Relaxed structures from a DFT study of As on Si's site at the Si core of the basal 30° Shockley partial in SiC (P63mc)

They can include metastable forms and reference structures, such as a clean host or a free molecule. Learned potentials proposed many of the starting structures, and made any amorphous part.

The defect in the perfect supercell (AsC448Si447, charge +1), relaxed in r2SCAN:
896
Lattice="18.6574 -20.1532 -1.5388 18.6574 20.1532 1.5388 0 0 12.3107" pbc="T T T"
Si 17.764 -17.628 0
C 17.769 -15.739 0
Si 15.99 -15.113 0
Si 21.324 -15.112 0
C 15.992 -13.227 0
C 21.323 -13.227 0
Si 14.214 -12.595 0
Si 19.546 -12.594 0
Si 24.878 -12.595 0
C 14.215 -10.702 0
C 19.546 -10.702 0
C 24.877 -10.702 0
Si 10.661 -10.078 0
Si 15.992 -10.077 0
Si 21.323 -10.077 0
Si 26.654 -10.078 0
C 10.661 -8.189 0
C 15.992 -8.19 0
C 21.323 -8.19 0
C 26.654 -8.189 0
Si 7.11 -7.56 0
Si 12.439 -7.559 0
Si 17.769 -7.558 0
Si 23.1 -7.558 0
Si 28.429 -7.558 0
C 7.108 -5.664 0
C 12.438 -5.664 0
C 17.769 -5.664 0
C 23.1 -5.664 0
C 28.43 -5.664 0
Si 5.336 -5.044 -0.003
Si 10.663 -5.04 0
Si 15.992 -5.04 0
Si 21.323 -5.04 0
Si 26.652 -5.04 0
Si 31.98 -5.041 0
C 5.335 -3.153 0.001
C 10.662 -3.151 0
C 15.992 -3.152 0
C 21.323 -3.152 0
C 26.653 -3.151 0
C 31.983 -3.151 0
Si 3.576 -2.512 -0.023
Si 8.888 -2.519 0
Si 14.216 -2.52 0
Si 19.546 -2.521 0
Si 24.875 -2.52 0
Si 30.203 -2.519 0
C 3.555 -0.624 -0.001
C 8.885 -0.625 0
C 14.216 -0.626 0
C 19.546 -0.626 0
C 24.876 -0.626 0
C 30.206 -0.625 0
C 35.536 -0.624 0
Si 10.664 -0.001 0
Si 15.993 -0.002 0
Si 21.323 -0.002 0
Si 26.652 -0.001 0
Si 31.98 0.001 -0.001
C 18.657 -18.262 1.538
Si 20.436 -17.628 1.542
C 15.103 -15.739 1.539
C 20.434 -15.739 1.539
Si 18.657 -15.112 1.539
C 13.326 -13.227 1.539
C 18.657 -13.227 1.539
C 23.989 -13.227 1.539
Si 16.88 -12.595 1.539
Si 22.212 -12.595 1.539
C 11.549 -10.702 1.539
C 16.88 -10.702 1.539
C 22.212 -10.702 1.539
Si 13.327 -10.078 1.539
Si 18.657 -10.077 1.539
Si 23.989 -10.077 1.539
C 7.996 -8.189 1.539
C 13.327 -8.19 1.539
C 18.657 -8.19 1.539
C 23.988 -8.189 1.539
C 29.319 -8.189 1.539
Si 9.774 -7.559 1.539
Si 15.104 -7.558 1.539
Si 20.434 -7.558 1.539
Si 25.765 -7.558 1.539
C 9.773 -5.664 1.539
C 15.104 -5.664 1.539
C 20.434 -5.664 1.539
C 25.765 -5.664 1.539
C 31.095 -5.663 1.539
Si 7.999 -5.041 1.539
Si 13.328 -5.04 1.539
Si 18.657 -5.04 1.539
Si 23.987 -5.04 1.539
Si 29.316 -5.04 1.539
C 7.997 -3.151 1.539
C 13.327 -3.151 1.539
C 18.657 -3.152 1.539
C 23.988 -3.151 1.539
C 29.318 -3.151 1.539
Si 6.227 -2.518 1.539
Si 11.552 -2.52 1.539
Si 16.881 -2.521 1.539
Si 22.211 -2.521 1.539
Si 27.539 -2.52 1.539
Si 32.862 -2.518 1.539
C 0.889 -0.585 1.539
C 6.22 -0.624 1.539
C 11.55 -0.625 1.539
C 16.881 -0.626 1.539
C 22.211 -0.626 1.539
C 27.541 -0.625 1.539
C 32.872 -0.624 1.539
Si 2.694 0.017 1.539
Si 8.001 0 1.539
Si 13.329 -0.002 1.539
Si 18.658 -0.003 1.539
Si 23.987 -0.002 1.539
Si 29.316 0 1.539
Si 34.642 0.006 1.539
C 2.665 1.892 1.539
C 7.997 1.888 1.539
C 13.327 1.887 1.539
C 18.658 1.887 1.539
C 23.988 1.887 1.539
C 29.318 1.888 1.539
C 34.649 1.889 1.539
Si 4.449 2.525 1.539
Si 9.776 2.519 1.539
Si 15.105 2.517 1.539
Si 20.434 2.517 1.539
Si 25.764 2.518 1.539
Si 31.093 2.52 1.539
C 4.443 4.415 1.539
C 9.774 4.413 1.539
C 15.104 4.413 1.539
C 20.434 4.413 1.539
C 25.764 4.413 1.539
C 31.095 4.414 1.539
Si 7.998 5.038 1.539
Si 13.328 5.036 1.539
Si 18.657 5.035 1.539
Si 23.987 5.036 1.539
Si 29.317 5.038 1.539
C 7.997 6.926 1.539
C 13.327 6.925 1.539
C 18.657 6.925 1.539
C 23.988 6.925 1.539
C 29.318 6.926 1.539
Si 11.55 7.556 1.539
Si 16.88 7.554 1.539
Si 22.211 7.554 1.539
Si 27.541 7.556 1.539
C 11.55 9.451 1.539
C 16.88 9.451 1.539
C 22.211 9.451 1.539
C 27.541 9.451 1.539
Si 13.326 10.073 1.539
Si 18.657 10.069 1.538
Si 23.989 10.072 1.539
C 13.326 11.964 1.539
C 18.657 11.963 1.538
C 23.989 11.963 1.539
Si 15.101 12.591 1.539
Si 20.435 12.584 1.537
C 15.103 14.489 1.539
C 20.434 14.487 1.538
Si 18.654 15.078 1.534
C 18.638 16.986 1.506
Si 16.849 17.641 1.533
Si 18.643 -20.136 1.562
Si 17.765 -17.628 3.081
C 17.769 -15.739 3.078
Si 15.99 -15.113 3.078
Si 21.324 -15.113 3.078
C 15.992 -13.227 3.078
C 21.323 -13.227 3.078
Si 14.214 -12.595 3.078
Si 19.546 -12.594 3.078
Si 24.878 -12.595 3.078
C 14.215 -10.702 3.078
C 19.546 -10.702 3.078
C 24.877 -10.702 3.078
Si 10.661 -10.078 3.078
Si 15.992 -10.077 3.078
Si 21.323 -10.077 3.078
Si 26.654 -10.078 3.078
C 10.661 -8.189 3.078
C 15.992 -8.19 3.078
C 21.323 -8.19 3.078
C 26.654 -8.189 3.078
Si 7.11 -7.56 3.078
Si 12.439 -7.559 3.078
Si 17.769 -7.558 3.078
Si 23.1 -7.558 3.078
Si 28.429 -7.558 3.078
C 7.108 -5.664 3.078
C 12.438 -5.664 3.078
C 17.769 -5.664 3.078
C 23.1 -5.664 3.078
C 28.43 -5.664 3.078
Si 5.336 -5.044 3.081
Si 10.663 -5.04 3.078
Si 15.992 -5.04 3.078
Si 21.323 -5.04 3.078
Si 26.652 -5.04 3.078
Si 31.98 -5.041 3.078
C 5.335 -3.153 3.077
C 10.662 -3.151 3.078
C 15.992 -3.152 3.078
C 21.323 -3.152 3.078
C 26.653 -3.151 3.078
C 31.983 -3.151 3.078
Si 3.576 -2.512 3.101
Si 8.888 -2.519 3.078
Si 14.216 -2.52 3.078
Si 19.546 -2.521 3.078
Si 24.875 -2.52 3.078
Si 30.203 -2.519 3.078
C 3.555 -0.624 3.079
C 8.885 -0.625 3.078
C 14.216 -0.626 3.078
C 19.546 -0.626 3.078
C 24.876 -0.626 3.078
C 30.206 -0.625 3.078
C 35.536 -0.624 3.078
Si 5.34 0.003 3.079
Si 10.664 -0.001 3.078
Si 15.993 -0.002 3.078
Si 21.323 -0.002 3.078
Si 26.652 -0.001 3.078
Si 31.979 0.001 3.078
C 5.331 1.888 3.078
C 10.662 1.887 3.078
C 15.992 1.887 3.078
C 21.323 1.887 3.078
C 26.653 1.887 3.078
C 31.983 1.888 3.078
Si 7.112 2.521 3.078
Si 12.44 2.518 3.078
Si 17.77 2.517 3.078
Si 23.099 2.517 3.078
Si 28.428 2.519 3.078
Si 33.757 2.522 3.079
C 7.108 4.414 3.078
C 12.439 4.413 3.078
C 17.769 4.413 3.078
C 23.099 4.413 3.078
C 28.43 4.413 3.078
Si 5.333 5.04 3.078
Si 10.663 5.037 3.078
Si 15.993 5.035 3.078
Si 21.323 5.035 3.078
Si 26.652 5.037 3.078
Si 31.982 5.039 3.078
C 10.662 6.926 3.078
C 15.992 6.925 3.078
C 21.323 6.925 3.078
C 26.653 6.926 3.078
Si 8.886 7.557 3.078
Si 14.215 7.555 3.078
Si 19.546 7.553 3.078
Si 24.876 7.555 3.078
Si 30.206 7.557 3.078
C 8.885 9.451 3.078
C 14.215 9.451 3.078
C 19.546 9.451 3.078
C 24.876 9.451 3.078
Si 10.661 10.075 3.078
Si 15.991 10.071 3.078
Si 21.323 10.07 3.078
Si 26.654 10.074 3.078
C 15.991 11.963 3.078
C 21.323 11.963 3.078
Si 12.437 12.594 3.078
Si 17.766 12.584 3.078
Si 23.104 12.587 3.078
C 17.767 14.487 3.078
C 23.104 14.488 3.078
Si 15.985 15.108 3.078
Si 21.33 15.078 3.078
C 15.99 17.002 3.078
C 21.362 16.986 3.078
As 19.546 17.631 3.078
Si 18.653 -20.149 4.622
C 18.657 -18.265 4.616
Si 20.435 -17.63 4.618
C 15.103 -15.739 4.617
C 20.434 -15.739 4.616
Si 18.657 -15.113 4.617
C 13.326 -13.227 4.617
C 18.657 -13.227 4.616
C 23.989 -13.227 4.616
Si 16.88 -12.595 4.617
Si 22.212 -12.595 4.617
C 11.549 -10.702 4.617
C 16.88 -10.702 4.617
C 22.212 -10.702 4.616
Si 13.327 -10.078 4.617
Si 18.657 -10.077 4.617
Si 23.988 -10.077 4.616
C 7.996 -8.189 4.617
C 13.327 -8.19 4.617
C 18.657 -8.19 4.617
C 23.988 -8.189 4.616
C 29.319 -8.189 4.617
Si 9.774 -7.559 4.617
Si 15.104 -7.558 4.617
Si 20.434 -7.558 4.617
Si 25.765 -7.558 4.617
C 9.773 -5.664 4.617
C 15.104 -5.664 4.617
C 20.434 -5.664 4.617
C 25.765 -5.664 4.617
C 31.095 -5.663 4.617
Si 7.999 -5.041 4.617
Si 13.328 -5.04 4.617
Si 18.657 -5.04 4.617
Si 23.987 -5.04 4.617
Si 29.316 -5.04 4.617
C 7.997 -3.151 4.617
C 13.327 -3.151 4.617
C 18.657 -3.152 4.617
C 23.988 -3.151 4.617
C 29.318 -3.151 4.617
Si 6.227 -2.519 4.62
Si 11.552 -2.52 4.617
Si 16.881 -2.521 4.617
Si 22.211 -2.521 4.617
Si 27.539 -2.52 4.617
Si 32.864 -2.519 4.619
C 0.889 -0.624 4.618
C 6.22 -0.625 4.617
C 11.55 -0.625 4.617
C 16.881 -0.626 4.617
C 22.211 -0.626 4.617
C 27.541 -0.625 4.617
C 32.871 -0.625 4.617
Si 2.669 0.007 4.621
Si 8.001 0 4.617
Si 13.329 -0.002 4.617
Si 18.658 -0.003 4.617
Si 23.987 -0.002 4.617
Si 29.316 -0.001 4.617
Si 34.642 0.003 4.622
C 2.666 1.889 4.617
C 7.997 1.888 4.617
C 13.327 1.887 4.617
C 18.658 1.887 4.617
C 23.988 1.887 4.617
C 29.318 1.888 4.617
C 34.649 1.888 4.617
Si 4.446 2.523 4.617
Si 9.776 2.519 4.617
Si 15.105 2.517 4.617
Si 20.434 2.517 4.617
Si 25.764 2.518 4.617
Si 31.093 2.52 4.617
C 4.443 4.414 4.616
C 9.774 4.413 4.617
C 15.104 4.413 4.617
C 20.434 4.412 4.617
C 25.764 4.413 4.617
C 31.095 4.414 4.617
Si 7.998 5.038 4.617
Si 13.328 5.036 4.617
Si 18.657 5.035 4.617
Si 23.987 5.036 4.617
Si 29.317 5.038 4.617
C 7.997 6.926 4.617
C 13.327 6.925 4.617
C 18.657 6.925 4.617
C 23.988 6.925 4.617
C 29.318 6.926 4.617
Si 11.55 7.556 4.617
Si 16.88 7.554 4.617
Si 22.211 7.554 4.617
Si 27.541 7.556 4.617
C 11.55 9.451 4.617
C 16.88 9.451 4.617
C 22.211 9.451 4.617
C 27.541 9.451 4.617
Si 13.326 10.073 4.617
Si 18.657 10.069 4.617
Si 23.989 10.072 4.617
C 13.326 11.964 4.617
C 18.657 11.963 4.617
C 23.989 11.963 4.617
Si 15.101 12.591 4.617
Si 20.435 12.584 4.618
C 15.103 14.489 4.617
C 20.434 14.487 4.618
Si 18.654 15.078 4.622
Si 16.849 17.641 4.623
C 18.638 16.986 4.65
Si 17.766 -17.63 6.155
C 17.769 -15.739 6.155
Si 15.991 -15.113 6.155
Si 21.324 -15.113 6.155
C 15.992 -13.227 6.155
C 21.323 -13.227 6.155
Si 14.214 -12.595 6.155
Si 19.546 -12.594 6.155
Si 24.878 -12.595 6.155
C 14.215 -10.702 6.155
C 19.546 -10.702 6.155
C 24.877 -10.702 6.155
Si 10.661 -10.078 6.155
Si 15.992 -10.077 6.155
Si 21.323 -10.077 6.155
Si 26.654 -10.078 6.155
C 10.661 -8.189 6.155
C 15.992 -8.19 6.155
C 21.323 -8.19 6.155
C 26.654 -8.189 6.155
Si 7.109 -7.56 6.156
Si 12.439 -7.559 6.155
Si 17.769 -7.558 6.155
Si 23.1 -7.558 6.155
Si 28.429 -7.558 6.155
C 7.108 -5.663 6.155
C 12.438 -5.664 6.155
C 17.769 -5.664 6.155
C 23.1 -5.664 6.155
C 28.43 -5.664 6.156
Si 5.334 -5.041 6.157
Si 10.663 -5.04 6.156
Si 15.992 -5.04 6.155
Si 21.323 -5.04 6.155
Si 26.652 -5.04 6.155
Si 31.981 -5.041 6.156
C 5.331 -3.151 6.155
C 10.662 -3.151 6.155
C 15.992 -3.152 6.155
C 21.323 -3.152 6.155
C 26.653 -3.151 6.155
C 31.983 -3.151 6.156
Si 3.56 -2.518 6.16
Si 8.888 -2.519 6.156
Si 14.216 -2.52 6.155
Si 19.546 -2.521 6.155
Si 24.875 -2.52 6.155
Si 30.203 -2.519 6.156
C 3.554 -0.624 6.155
C 8.885 -0.625 6.155
C 14.216 -0.626 6.155
C 19.546 -0.626 6.155
C 24.876 -0.626 6.155
C 30.206 -0.625 6.156
C 35.537 -0.624 6.156
Si 5.335 0.002 6.156
Si 10.664 -0.001 6.155
Si 15.993 -0.002 6.155
Si 21.323 -0.002 6.155
Si 26.652 -0.001 6.155
Si 31.98 0.001 6.156
C 5.331 1.888 6.155
C 10.662 1.887 6.155
C 15.992 1.887 6.155
C 21.323 1.887 6.155
C 26.653 1.887 6.155
C 31.983 1.888 6.155
Si 7.111 2.52 6.155
Si 12.44 2.518 6.155
Si 17.77 2.517 6.155
Si 23.099 2.517 6.155
Si 28.428 2.519 6.155
Si 33.757 2.522 6.156
C 7.108 4.414 6.155
C 12.439 4.413 6.155
C 17.769 4.413 6.155
C 23.099 4.413 6.155
C 28.43 4.413 6.155
Si 5.333 5.039 6.155
Si 10.663 5.037 6.155
Si 15.993 5.035 6.155
Si 21.323 5.035 6.155
Si 26.652 5.037 6.155
Si 31.982 5.039 6.156
C 10.662 6.926 6.155
C 15.992 6.925 6.155
C 21.323 6.925 6.155
C 26.653 6.926 6.155
Si 8.886 7.557 6.155
Si 14.215 7.555 6.155
Si 19.546 7.554 6.156
Si 24.876 7.555 6.156
Si 30.206 7.557 6.155
C 8.885 9.451 6.155
C 14.215 9.451 6.156
C 19.546 9.451 6.156
C 24.876 9.451 6.156
Si 10.661 10.075 6.156
Si 15.991 10.071 6.156
Si 21.323 10.071 6.156
Si 26.654 10.074 6.156
C 15.991 11.963 6.156
C 21.323 11.963 6.156
Si 12.437 12.594 6.156
Si 17.766 12.586 6.158
Si 23.101 12.591 6.156
C 17.766 14.488 6.159
C 23.1 14.489 6.156
Si 15.986 15.109 6.157
Si 21.326 15.108 6.16
C 15.99 17 6.159
C 21.323 17.002 6.156
Si 19.556 17.641 6.184
Si 18.654 -20.149 7.689
C 18.657 -18.265 7.694
Si 20.435 -17.63 7.693
C 15.103 -15.739 7.694
C 20.434 -15.739 7.694
Si 18.657 -15.113 7.694
C 13.326 -13.227 7.694
C 18.657 -13.227 7.694
C 23.989 -13.227 7.694
Si 16.88 -12.595 7.694
Si 22.212 -12.595 7.694
C 11.549 -10.702 7.694
C 16.88 -10.702 7.694
C 22.212 -10.702 7.694
Si 13.326 -10.078 7.694
Si 18.657 -10.077 7.694
Si 23.988 -10.077 7.694
C 7.996 -8.189 7.694
C 13.327 -8.19 7.694
C 18.657 -8.19 7.694
C 23.988 -8.189 7.694
C 29.319 -8.189 7.694
Si 9.774 -7.559 7.694
Si 15.104 -7.558 7.694
Si 20.434 -7.558 7.694
Si 25.765 -7.558 7.694
C 9.773 -5.664 7.694
C 15.104 -5.664 7.694
C 20.434 -5.664 7.694
C 25.765 -5.664 7.694
C 31.095 -5.664 7.694
Si 7.999 -5.04 7.694
Si 13.328 -5.04 7.694
Si 18.657 -5.04 7.694
Si 23.987 -5.04 7.694
Si 29.316 -5.04 7.694
C 7.997 -3.151 7.694
C 13.327 -3.151 7.694
C 18.657 -3.152 7.694
C 23.988 -3.151 7.694
C 29.318 -3.151 7.694
Si 6.224 -2.519 7.694
Si 11.552 -2.52 7.694
Si 16.881 -2.521 7.694
Si 22.211 -2.521 7.694
Si 27.54 -2.52 7.694
Si 32.868 -2.519 7.695
C 0.889 -0.625 7.694
C 6.22 -0.625 7.694
C 11.55 -0.625 7.694
C 16.881 -0.626 7.694
C 22.211 -0.626 7.694
C 27.541 -0.625 7.694
C 32.871 -0.625 7.694
Si 2.667 0.003 7.694
Si 7.999 0 7.694
Si 13.328 -0.002 7.694
Si 18.658 -0.003 7.694
Si 23.987 -0.002 7.694
Si 29.316 -0.001 7.694
Si 34.645 0.002 7.694
C 2.666 1.889 7.694
C 7.997 1.888 7.694
C 13.327 1.887 7.694
C 18.658 1.887 7.694
C 23.988 1.887 7.694
C 29.318 1.888 7.694
C 34.649 1.888 7.694
Si 4.444 2.522 7.694
Si 9.775 2.519 7.694
Si 15.105 2.517 7.694
Si 20.434 2.517 7.694
Si 25.764 2.518 7.694
Si 31.093 2.52 7.694
C 4.443 4.414 7.694
C 9.774 4.413 7.694
C 15.104 4.413 7.694
C 20.434 4.412 7.694
C 25.764 4.413 7.694
C 31.095 4.414 7.694
Si 7.998 5.038 7.694
Si 13.328 5.036 7.694
Si 18.657 5.035 7.694
Si 23.987 5.036 7.694
Si 29.317 5.038 7.694
C 7.997 6.926 7.694
C 13.327 6.925 7.694
C 18.657 6.925 7.694
C 23.988 6.925 7.694
C 29.318 6.926 7.694
Si 11.55 7.556 7.694
Si 16.881 7.554 7.694
Si 22.211 7.554 7.694
Si 27.541 7.556 7.694
C 11.55 9.451 7.694
C 16.881 9.451 7.694
C 22.211 9.451 7.694
C 27.541 9.451 7.694
Si 13.326 10.073 7.695
Si 18.657 10.071 7.695
Si 23.989 10.073 7.695
C 13.326 11.964 7.694
C 18.657 11.963 7.695
C 23.988 11.964 7.695
Si 15.101 12.592 7.695
Si 20.434 12.591 7.695
C 15.103 14.489 7.695
C 20.434 14.489 7.695
Si 18.658 15.108 7.698
C 18.654 17 7.697
Si 16.876 17.636 7.698
Si 17.765 -17.628 9.229
C 17.769 -15.739 9.233
Si 15.99 -15.113 9.233
Si 21.324 -15.113 9.232
C 15.992 -13.227 9.233
C 21.323 -13.227 9.233
Si 14.214 -12.595 9.233
Si 19.546 -12.594 9.233
Si 24.878 -12.595 9.233
C 14.215 -10.702 9.233
C 19.546 -10.702 9.233
C 24.877 -10.702 9.233
Si 10.661 -10.078 9.233
Si 15.992 -10.077 9.233
Si 21.323 -10.077 9.233
Si 26.654 -10.078 9.233
C 10.661 -8.189 9.233
C 15.992 -8.19 9.233
C 21.323 -8.19 9.233
C 26.654 -8.189 9.233
Si 7.109 -7.56 9.233
Si 12.439 -7.559 9.233
Si 17.769 -7.558 9.233
Si 23.1 -7.558 9.233
Si 28.429 -7.558 9.233
C 7.108 -5.663 9.233
C 12.438 -5.664 9.233
C 17.769 -5.664 9.233
C 23.1 -5.664 9.233
C 28.43 -5.664 9.233
Si 5.334 -5.041 9.232
Si 10.663 -5.04 9.233
Si 15.992 -5.04 9.233
Si 21.323 -5.04 9.233
Si 26.652 -5.04 9.233
Si 31.981 -5.041 9.233
C 5.332 -3.151 9.233
C 10.662 -3.151 9.233
C 15.992 -3.152 9.233
C 21.323 -3.152 9.233
C 26.653 -3.151 9.233
C 31.983 -3.151 9.233
Si 3.56 -2.518 9.228
Si 8.888 -2.519 9.233
Si 14.216 -2.52 9.233
Si 19.546 -2.521 9.233
Si 24.875 -2.52 9.233
Si 30.203 -2.519 9.233
C 3.554 -0.624 9.233
C 8.885 -0.625 9.233
C 14.216 -0.626 9.233
C 19.546 -0.626 9.233
C 24.876 -0.626 9.233
C 30.206 -0.625 9.233
C 35.537 -0.624 9.233
Si 5.335 0.002 9.232
Si 10.664 -0.001 9.233
Si 15.993 -0.002 9.233
Si 21.323 -0.002 9.233
Si 26.652 -0.001 9.233
Si 31.98 0.001 9.232
C 5.331 1.888 9.233
C 10.662 1.887 9.233
C 15.992 1.887 9.233
C 21.323 1.887 9.233
C 26.653 1.887 9.233
C 31.983 1.888 9.233
Si 7.111 2.521 9.233
Si 12.44 2.518 9.233
Si 17.77 2.517 9.233
Si 23.099 2.517 9.233
Si 28.428 2.519 9.233
Si 33.757 2.522 9.232
C 7.108 4.414 9.233
C 12.439 4.413 9.233
C 17.769 4.412 9.233
C 23.099 4.413 9.233
C 28.43 4.413 9.233
Si 5.333 5.039 9.232
Si 10.663 5.037 9.233
Si 15.992 5.035 9.233
Si 21.323 5.035 9.233
Si 26.652 5.037 9.233
Si 31.982 5.039 9.233
C 10.662 6.926 9.233
C 15.992 6.925 9.233
C 21.323 6.925 9.233
C 26.653 6.926 9.233
Si 8.886 7.557 9.233
Si 14.215 7.555 9.233
Si 19.546 7.554 9.233
Si 24.876 7.555 9.233
Si 30.206 7.557 9.233
C 8.885 9.451 9.233
C 14.215 9.451 9.233
C 19.546 9.451 9.233
C 24.876 9.451 9.233
Si 10.661 10.075 9.233
Si 15.991 10.072 9.233
Si 21.323 10.072 9.233
Si 26.654 10.074 9.233
C 15.992 11.963 9.233
C 21.323 11.964 9.233
Si 12.437 12.594 9.233
Si 17.767 12.591 9.233
Si 23.101 12.593 9.233
C 17.768 14.489 9.233
C 23.1 14.49 9.233
Si 15.989 15.112 9.233
Si 21.325 15.111 9.233
C 15.991 17.002 9.233
C 21.322 17.002 9.233
Si 19.548 17.635 9.233
Si 18.643 -20.136 10.748
C 18.657 -18.262 10.772
Si 20.436 -17.628 10.769
C 15.103 -15.739 10.772
C 20.434 -15.739 10.772
Si 18.657 -15.112 10.772
C 13.326 -13.227 10.772
C 18.657 -13.227 10.772
C 23.989 -13.227 10.772
Si 16.88 -12.595 10.772
Si 22.212 -12.595 10.772
C 11.549 -10.702 10.772
C 16.88 -10.702 10.772
C 22.212 -10.702 10.772
Si 13.326 -10.078 10.772
Si 18.657 -10.077 10.772
Si 23.989 -10.077 10.772
C 7.996 -8.189 10.772
C 13.327 -8.19 10.772
C 18.657 -8.19 10.772
C 23.988 -8.189 10.772
C 29.319 -8.189 10.772
Si 9.774 -7.559 10.772
Si 15.104 -7.558 10.772
Si 20.434 -7.558 10.772
Si 25.765 -7.558 10.772
C 9.773 -5.664 10.772
C 15.104 -5.664 10.772
C 20.434 -5.664 10.772
C 25.765 -5.664 10.772
C 31.095 -5.663 10.772
Si 7.999 -5.041 10.771
Si 13.328 -5.04 10.772
Si 18.657 -5.04 10.772
Si 23.987 -5.04 10.772
Si 29.316 -5.04 10.772
C 7.997 -3.151 10.772
C 13.327 -3.151 10.772
C 18.657 -3.152 10.772
C 23.988 -3.151 10.772
C 29.318 -3.151 10.772
Si 6.227 -2.519 10.769
Si 11.552 -2.52 10.772
Si 16.881 -2.521 10.772
Si 22.211 -2.521 10.772
Si 27.54 -2.52 10.772
Si 32.864 -2.519 10.77
C 0.889 -0.624 10.771
C 6.22 -0.625 10.771
C 11.55 -0.625 10.772
C 16.881 -0.626 10.772
C 22.211 -0.626 10.772
C 27.541 -0.625 10.772
C 32.871 -0.625 10.772
Si 2.669 0.007 10.767
Si 8.001 0 10.771
Si 13.329 -0.002 10.772
Si 18.658 -0.003 10.772
Si 23.987 -0.002 10.772
Si 29.316 -0.001 10.772
Si 34.642 0.003 10.767
C 2.666 1.889 10.771
C 7.997 1.888 10.772
C 13.327 1.887 10.772
C 18.658 1.887 10.772
C 23.988 1.887 10.772
C 29.318 1.888 10.772
C 34.649 1.888 10.772
Si 4.446 2.523 10.771
Si 9.776 2.519 10.772
Si 15.105 2.517 10.772
Si 20.434 2.517 10.772
Si 25.764 2.518 10.772
Si 31.093 2.52 10.772
C 4.443 4.414 10.772
C 9.774 4.413 10.772
C 15.104 4.413 10.772
C 20.434 4.412 10.772
C 25.764 4.413 10.772
C 31.095 4.414 10.772
Si 7.998 5.038 10.772
Si 13.328 5.036 10.772
Si 18.657 5.035 10.772
Si 23.987 5.036 10.772
Si 29.317 5.038 10.772
C 7.997 6.926 10.772
C 13.327 6.925 10.772
C 18.657 6.925 10.772
C 23.988 6.925 10.772
C 29.318 6.926 10.772
Si 11.55 7.556 10.772
Si 16.881 7.554 10.772
Si 22.211 7.554 10.772
Si 27.541 7.556 10.772
C 11.55 9.451 10.772
C 16.881 9.451 10.772
C 22.211 9.451 10.772
C 27.541 9.451 10.772
Si 13.326 10.073 10.772
Si 18.657 10.071 10.771
Si 23.989 10.073 10.772
C 13.326 11.964 10.772
C 18.657 11.963 10.771
C 23.988 11.964 10.772
Si 15.101 12.592 10.771
Si 20.434 12.591 10.771
C 15.103 14.489 10.772
C 20.434 14.489 10.772
Si 18.658 15.108 10.769
C 18.654 17 10.77
Si 16.876 17.636 10.769
Si 5.34 0.003 12.309
C 5.331 1.889 12.31
C 10.662 1.887 12.311
C 15.992 1.887 12.311
C 21.323 1.887 12.311
C 26.653 1.887 12.311
C 31.983 1.888 12.311
Si 7.112 2.521 12.31
Si 12.44 2.518 12.311
Si 17.77 2.517 12.311
Si 23.099 2.517 12.311
Si 28.428 2.519 12.311
Si 33.757 2.522 12.31
C 7.108 4.414 12.311
C 12.439 4.413 12.311
C 17.769 4.413 12.311
C 23.099 4.413 12.311
C 28.43 4.413 12.311
Si 5.333 5.04 12.31
Si 10.663 5.037 12.311
Si 15.992 5.035 12.311
Si 21.323 5.035 12.311
Si 26.652 5.037 12.311
Si 31.982 5.039 12.311
C 10.662 6.926 12.311
C 15.992 6.925 12.311
C 21.323 6.925 12.311
C 26.653 6.926 12.311
Si 8.886 7.557 12.311
Si 14.215 7.555 12.311
Si 19.546 7.554 12.311
Si 24.876 7.555 12.311
Si 30.206 7.557 12.311
C 8.885 9.451 12.311
C 14.215 9.451 12.311
C 19.546 9.451 12.31
C 24.876 9.451 12.311
Si 10.661 10.075 12.311
Si 15.991 10.071 12.31
Si 21.323 10.071 12.31
Si 26.654 10.074 12.311
C 15.991 11.963 12.311
C 21.323 11.963 12.31
Si 12.437 12.594 12.311
Si 17.766 12.587 12.308
Si 23.101 12.591 12.31
C 17.766 14.488 12.307
C 23.1 14.49 12.311
Si 15.986 15.109 12.309
Si 21.326 15.109 12.307
C 15.99 17 12.308
C 21.323 17.003 12.31
Si 19.556 17.641 12.283
